Relaxed structures: Fm-3m Na2O(111) on I4/mcm TlInSe2(110)

3 cells of Na2O(111) on 1 of TlInSe2(110), with [11-2] along [1-1-1]; the film is strained by +2.7% and −1.5% in the plane and −0.2% along its normal. The learned potential PET-MAD placed the film on the substrate, for up to three pairs of terminations. DFT then relaxed up to 6 Å on each side of the interface, with the rest of the substrate held and the rest of the film rigid, and the same atoms of each slab alone.

The interface (8 In, 36 Na, 18 O, 16 Se and 8 Tl atoms), relaxed in r2SCAN+rVV10:
86
Lattice="6.6595 0 0 -3.1199 5.8835 0 0 0 56" pbc="T T F"
Tl 2.641 4.356 7.419
Se 4.222 1.463 7.931
In 3.251 0.064 9.9
In -1.492 2.87 9.904
Se 1.039 3.466 9.942
Se -2.399 5.348 9.927
Se 4.211 1.464 11.9
Tl 0.885 1.471 12.796
Tl 2.655 4.413 12.796
Se -0.675 4.413 13.668
In 3.33 0 15.649
Se 5.913 0.449 15.649
Se 2.517 2.492 15.649
In -1.56 2.942 15.649
Se -0.675 4.413 17.631
Tl 0.885 1.471 18.502
Tl 2.655 4.413 18.502
Se 4.215 1.471 19.374
In 3.33 0 21.356
In -1.56 2.942 21.356
Se 1.023 3.391 21.356
Se -2.373 5.434 21.356
Se 4.215 1.471 23.337
Tl 0.885 1.471 24.209
Tl 2.655 4.413 24.209
Se -0.648 4.408 25.068
Se 2.485 2.531 26.875
In 5.041 2.951 27.008
In 3.255 0.036 27.059
Se 5.805 0.478 27.392
Se -0.881 4.48 29.007
Tl 0.898 2.031 29.829
Na 1.752 4.836 30.656
Na 4.408 2.063 31.178
Na -1.868 5.622 31.46
O 0.017 1.75 32.01
O 3.415 0.089 32.097
O 3.445 3.937 32.072
Na 2.268 2.067 32.787
Na -0.612 3.837 32.753
Na 2.416 5.855 32.952
Na 3.336 0.017 34.421
Na 3.583 3.875 34.377
Na 0.106 1.877 34.478
O 2.32 1.939 35.203
O -0.888 3.878 35.17
O 2.482 5.849 35.247
Na 4.545 1.931 36.004
Na 1.321 3.904 35.98
Na -1.955 5.826 36.009
Na 2.33 1.903 37.582
Na -0.93 3.864 37.582
Na 2.469 5.825 37.582
O 4.552 1.907 38.366
O 1.292 3.868 38.366
O -1.967 5.829 38.366
Na 0.115 1.91 39.153
Na 3.514 3.871 39.153
Na 0.255 5.832 39.153
Na 4.55 1.903 40.727
Na 1.29 3.864 40.727
Na -1.97 5.825 40.727
O 0.113 1.907 41.512
O 3.512 3.868 41.512
O 0.253 5.829 41.512
Na 2.335 1.91 42.298
Na -0.925 3.871 42.298
Na 2.474 5.832 42.298
Na 0.11 1.903 43.873
Na 3.509 3.864 43.873
Na 0.25 5.825 43.873
O 2.331 1.9 44.656
O -0.929 3.861 44.656
O 2.471 5.822 44.656
Na 4.547 1.898 45.433
Na 1.288 3.86 45.433
Na -1.972 5.821 45.433
Na 2.318 1.876 47.006
Na -0.942 3.837 47.006
Na 2.457 5.798 47.006
O 4.538 1.878 47.806
O 1.278 3.839 47.806
O -1.982 5.801 47.806
Na 0.09 1.861 48.625
Na 3.49 3.823 48.625
Na 0.23 5.784 48.625

The slab of I4/mcm TlInSe2(110) alone (8 In, 16 Se and 8 Tl atoms), relaxed in r2SCAN+rVV10:
32
Lattice="6.6595 0 0 -3.1199 5.8835 0 0 0 35.84" pbc="T T F"
Tl 2.641 4.356 6.84
Se 4.222 1.463 7.352
In 3.251 0.064 9.321
In -1.492 2.87 9.325
Se -2.399 5.348 9.348
Se 1.039 3.466 9.363
Se 4.211 1.464 11.321
Tl 0.885 1.471 12.217
Tl 2.655 4.413 12.217
Se -0.675 4.413 13.089
In 3.33 0 15.07
Se 5.913 0.449 15.07
Se 2.517 2.492 15.07
In -1.56 2.942 15.07
Se -0.675 4.413 17.052
Tl 0.885 1.471 17.923
Tl 2.655 4.413 17.923
Se 4.215 1.471 18.795
In 3.33 0 20.777
In -1.56 2.942 20.777
Se 1.023 3.391 20.777
Se -2.373 5.434 20.777
Se 4.215 1.471 22.758
Tl 0.885 1.471 23.63
Tl 2.655 4.413 23.63
Se -0.679 4.41 24.508
Se 5.933 0.522 26.487
Se 2.49 2.415 26.502
In 5.03 3.004 26.508
In 0.273 5.817 26.504
Se -0.671 4.409 28.477
Tl 0.874 1.436 28.986

The strained slab of Fm-3m Na2O(111) alone (36 Na and 18 O atoms), relaxed in r2SCAN+rVV10:
54
Lattice="6.6595 0 0 -3.1199 5.8835 0 0 0 30.72" pbc="T T F"
Na 1.186 0.001 6.672
Na 4.586 1.963 6.672
Na 1.326 3.924 6.671
O 0.137 1.948 7.479
O 3.536 3.909 7.479
O 0.277 5.87 7.479
Na 2.359 1.951 8.264
Na -0.901 3.912 8.265
Na 2.498 5.872 8.266
Na 0.123 1.928 9.843
Na 3.522 3.888 9.844
Na 0.262 5.85 9.844
O 2.342 1.928 10.634
O -0.918 3.889 10.635
O 2.482 5.85 10.635
Na 4.563 1.928 11.42
Na 1.303 3.89 11.42
Na -1.957 5.851 11.42
Na 2.327 1.905 12.998
Na -0.933 3.866 12.998
Na 2.467 5.827 12.998
O 4.549 1.909 13.782
O 1.29 3.87 13.782
O -1.97 5.831 13.782
Na 0.112 1.913 14.569
Na 3.512 3.874 14.569
Na 0.252 5.835 14.569
Na 4.547 1.905 16.144
Na 1.287 3.866 16.144
Na -1.973 5.827 16.144
O 0.11 1.909 16.928
O 3.51 3.87 16.928
O 0.25 5.831 16.928
Na 2.332 1.913 17.715
Na -0.928 3.874 17.715
Na 2.472 5.835 17.715
Na 0.107 1.905 19.29
Na 3.507 3.866 19.29
Na 0.247 5.827 19.29
O 2.328 1.902 20.072
O -0.932 3.864 20.072
O 2.468 5.825 20.072
Na 4.545 1.901 20.849
Na 1.285 3.862 20.849
Na -1.975 5.823 20.849
Na 2.315 1.878 22.423
Na -0.945 3.84 22.423
Na 2.455 5.801 22.423
O 4.535 1.881 23.223
O 1.276 3.842 23.223
O -1.984 5.803 23.223
Na 0.087 1.864 24.042
Na 3.487 3.825 24.042
Na 0.227 5.786 24.042
